Relaxed structures from a DFT study of HCOOH adsorbed on bare cubic TaN(100), distorted

They can include metastable forms and reference structures, such as a clean host or a free molecule. Learned potentials proposed many of the starting structures, and made any amorphous part.

A slab (48 N and 48 Ta atoms), relaxed in vdW-DF2 with the first 32 atoms held:
96
Lattice="12.7711 0 0 0 12.7711 0 0 0 22.6424" pbc="T T F"
N 0 0 5.146
N 3.193 0 5.146
N 6.385 0 5.146
N 9.578 0 5.146
Ta 1.596 1.596 5.146
Ta 4.789 1.596 5.146
Ta 7.981 1.596 5.146
Ta 11.175 1.596 5.146
N 0 3.193 5.146
N 3.193 3.193 5.146
N 6.385 3.193 5.146
N 9.578 3.193 5.146
Ta 1.596 4.789 5.146
Ta 4.789 4.789 5.146
Ta 7.981 4.789 5.146
Ta 11.175 4.789 5.146
N 0 6.385 5.146
N 3.193 6.385 5.146
N 6.385 6.385 5.146
N 9.578 6.385 5.146
Ta 1.596 7.981 5.146
Ta 4.789 7.981 5.146
Ta 7.981 7.981 5.146
Ta 11.175 7.981 5.146
N 0 9.578 5.146
N 3.193 9.578 5.146
N 6.385 9.578 5.146
N 9.578 9.578 5.146
Ta 1.596 11.175 5.146
Ta 4.789 11.175 5.146
Ta 7.981 11.175 5.146
Ta 11.175 11.175 5.146
N 4.653 1.597 7.195
N 4.816 4.869 7.233
N 7.645 1.735 7.305
N 1.375 1.844 7.347
Ta 9.362 3.157 7.288
Ta 12.348 3.216 7.326
N 11.31 5.104 7.344
Ta 0.086 6.605 7.334
N 8.203 8.103 7.305
Ta 0.133 9.618 7.317
Ta 3.588 9.62 7.332
Ta 9.927 9.555 7.335
N 1.881 10.998 7.327
Ta 2.967 0.14 7.389
Ta 9.426 0.11 7.377
N 11.275 1.299 7.358
Ta 3.072 3.408 7.362
N 7.603 4.468 7.372
N 1.24 4.699 7.373
Ta 9.385 6.196 7.383
Ta 3.088 6.296 7.375
Ta 6.498 6.375 7.368
N 4.732 7.723 7.371
N 10.953 7.677 7.356
N 1.876 8.219 7.374
Ta 6.508 9.525 7.361
N 8.165 11.029 7.354
N 11.057 11.429 7.35
Ta 0.119 12.68 7.375
Ta 6.474 12.667 7.365
N 4.635 11.548 7.466
Ta 6.031 3.092 7.897
Ta 1.382 1.702 9.443
Ta 8.139 1.54 9.503
Ta 10.974 1.651 9.468
Ta 10.837 4.567 9.476
Ta 7.914 4.796 9.502
Ta 1.68 5.196 9.459
Ta 5.015 7.875 9.542
Ta 7.957 7.947 9.493
Ta 11.425 8.155 9.467
Ta 1.599 8.259 9.493
Ta 7.989 10.991 9.529
Ta 11.363 11.116 9.491
Ta 1.512 11.232 9.489
N 3.094 0.319 9.641
N 12.551 3.207 9.622
N 2.81 3.416 9.643
N 9.634 6.412 9.644
N 9.672 9.541 9.62
N 3.301 9.649 9.634
Ta 5.098 10.801 9.552
N 0.084 6.549 9.682
N 3.227 6.532 9.684
N 9.609 12.586 9.673
N 12.691 0.109 9.774
N 6.369 6.246 9.861
N 6.502 12.574 9.917
Ta 4.994 1.196 10.026
N 9.403 3.153 10.13
Ta 4.75 4.159 10.163
N 0.101 9.673 10.199
N 6.545 9.427 10.253
N 5.097 2.68 11.288
